Relaxed surfaces of Nb2S (P4/nmm)

Miller indices refer to the conventional cell with roughly a = 3.3 Å, c = 9.1 Å. A slab's termination, or an adsorbate's site, needn't be the most stable one. Unless it was free, the lattice is the bulk crystal's, which may come from another functional.

A (001) slab (8 Nb and 4 S atoms), relaxed in r2SCAN+rVV10:
12
Lattice="3.3368 0 0 0 3.3368 0 0 0 30.881" pbc="T T F"
S 0.834 0.834 7.384
Nb 2.503 2.503 8.359
Nb 0.834 0.834 10.06
Nb 2.503 2.503 11.588
Nb 0.834 0.834 13.33
S 2.503 2.503 14.247
S 0.834 0.834 16.634
Nb 2.503 2.503 17.551
Nb 0.834 0.834 19.293
Nb 2.503 2.503 20.821
Nb 0.834 0.834 22.522
S 2.503 2.503 23.497
